Relaxed point defects in VSbO5 (P-1)

Each is one defect in a periodic cell, named by the atoms that it adds and removes. Nearby atoms may have rearranged, and its site needn't be the most stable one. Unless it was free, the lattice is the bulk crystal's, which may come from another functional.

One O vacancy (O49Sb10V10), relaxed in r2SCAN:
69
Lattice="0.7538 8.8762 5.1519 1.8118 -3.2079 10.311 6.5321 8.301 -15.4751" pbc="T T T"
Sb 6.061 9.381 -12.879
O 6.98 9.464 -11.079
V 6.901 8.913 -9.456
O 5.524 7.954 -9.187
O 7.326 14.957 -9.102
O 6.672 10.243 -8.418
O 4.139 5.815 -8.271
O 5.852 12.85 -8.248
Sb 3.307 4.165 -7.725
Sb 5.045 11.178 -7.718
Sb 5.915 14.709 -7.711
O 5.579 7.295 -6.434
O 7.282 14.261 -6.347
V 6.989 6.43 -6.021
O 4.121 4.339 -5.92
O 5.88 11.299 -5.92
O 6.957 6.022 -4.363
V 4.122 3.804 -4.287
V 5.868 10.736 -4.297
O 2.809 2.773 -3.96
O 4.51 9.776 -3.977
O 7.277 9.814 -3.967
O 3.884 5.12 -3.244
O 5.68 12.059 -3.238
O 3.048 7.71 -3.097
Sb 1.39 2.527 -2.576
Sb 8.681 9.442 -2.567
O 8.751 11.308 -2.092
O 7.106 4.483 -2.043
O 6.179 7.015 -1.823
O 7.972 13.927 -1.847
O 2.769 2.143 -1.196
O 4.486 9.164 -1.183
O 7.276 9.329 -1.109
O 3.064 6.161 -0.765
V 5.937 8.341 -0.794
O 5.959 7.818 0.839
V 3.066 5.588 0.853
O 1.765 4.522 1.165
O 4.545 4.815 1.213
O 6.351 11.901 1.227
O 1.166 0.188 1.785
O 2.832 6.91 1.888
O 2.072 9.548 2.044
Sb 5.965 4.47 2.556
O 6.014 6.313 3.117
O 3.475 1.899 3.248
O 5.233 8.919 3.29
O 1.788 3.987 3.946
O 4.58 4.219 3.979
O 6.302 11.285 3.979
V 3.257 3.206 4.312
O 2.123 8.032 4.342
V 5 10.243 4.318
O 3.245 2.663 5.943
O 5.028 9.699 5.945
V 2.122 7.64 6.007
O 1.779 -0.274 6.414
O 3.552 6.802 6.411
Sb 4.048 2.838 7.746
Sb 4.933 6.351 7.76
O 3.237 1.173 8.273
O 5.018 8.202 8.294
O 2.416 3.787 8.425
O 1.829 -0.914 9.17
O 3.518 6.115 9.154
V 2.191 5.11 9.472
O 2.188 4.566 11.101
Sb 3.039 4.682 12.889
